Relaxed structures: Fm-3m CaF2(111) on P-3m1 Ho2O2Se(0001)

1 cell of CaF2(111) on 1 of Ho2O2Se(0001), with [1-10] along [11-20]; the film is strained by −1.2% and −1.2% in the plane and +1.4% along its normal. The learned potential PET-MAD placed the film on the substrate, for up to three pairs of terminations. DFT then relaxed up to 6 Å on each side of the interface, with the rest of the substrate held and the rest of the film rigid, and the same atoms of each slab alone.

The interface (6 Ca, 12 F, 6 Ho, 6 O and 3 Se atoms), relaxed in r2SCAN+rVV10:
33
Lattice="3.7897 0 0 -1.8948 3.282 0 0 0 51.2" pbc="T T F"
O 0 2.188 6.631
Ho 1.894 1.093 7.207
Se -0.001 0.002 9.206
Ho -0.004 2.187 11.206
O 1.895 1.094 11.788
O 0 2.188 13.479
Ho 1.895 1.094 14.041
Se 0 0 16.006
Ho 0 2.188 17.97
O 1.895 1.094 18.532
O 0 2.188 20.223
Ho 1.895 1.094 20.783
Se 1.894 3.281 22.746
Ho -0.001 2.187 24.707
O 1.894 1.093 25.294
F -0.001 2.186 26.971
Ca 1.893 1.092 27.723
F 1.893 3.28 28.524
F 1.893 1.091 30.099
Ca 1.893 3.279 30.899
F -0.002 2.185 31.702
F 1.893 3.279 33.262
Ca -0.001 2.185 34.067
F 1.893 1.091 34.871
F -0.001 2.185 36.437
Ca 1.893 1.091 37.242
F 1.893 3.279 38.047
F 1.893 1.089 39.615
Ca 1.89 3.279 40.425
F -0.001 2.185 41.229
F -1.893 3.279 42.771
Ca 0 2.183 43.583
F 1.897 1.093 44.415

The slab of P-3m1 Ho2O2Se(0001) alone (6 Ho, 6 O and 3 Se atoms), relaxed in r2SCAN+rVV10:
15
Lattice="3.7897 0 0 -1.8948 3.282 0 0 0 32" pbc="T T F"
O 0 2.188 6.626
Ho 1.894 1.093 7.201
Se -0.001 0.002 9.201
Ho -0.004 2.187 11.201
O 1.895 1.094 11.783
O 0 2.188 13.474
Ho 1.895 1.094 14.036
Se 0 0 16
Ho 0 2.188 17.965
O 1.895 1.094 18.527
O 0 2.188 20.218
Ho 1.895 1.094 20.777
Se 0 0 22.741
Ho 0 2.188 24.7
O 1.895 1.094 25.269

The strained slab of Fm-3m CaF2(111) alone (6 Ca and 12 F atoms), relaxed in r2SCAN+rVV10:
18
Lattice="3.7897 0 0 -1.8948 3.282 0 0 0 30.72" pbc="T T F"
F -0.004 2.179 6.623
Ca 1.891 1.085 7.443
F 1.891 3.273 8.252
F 1.89 1.085 9.794
Ca 1.89 3.273 10.601
F -0.006 2.18 11.405
F 1.888 3.275 12.967
Ca -0.007 2.181 13.772
F 1.888 1.087 14.576
F -0.007 2.18 16.142
Ca 1.888 1.087 16.948
F 1.888 3.275 17.752
F 1.888 1.085 19.32
Ca 1.885 3.274 20.13
F -0.006 2.181 20.934
F 1.891 3.275 22.476
Ca -0.005 2.179 23.288
F 1.891 1.089 24.12
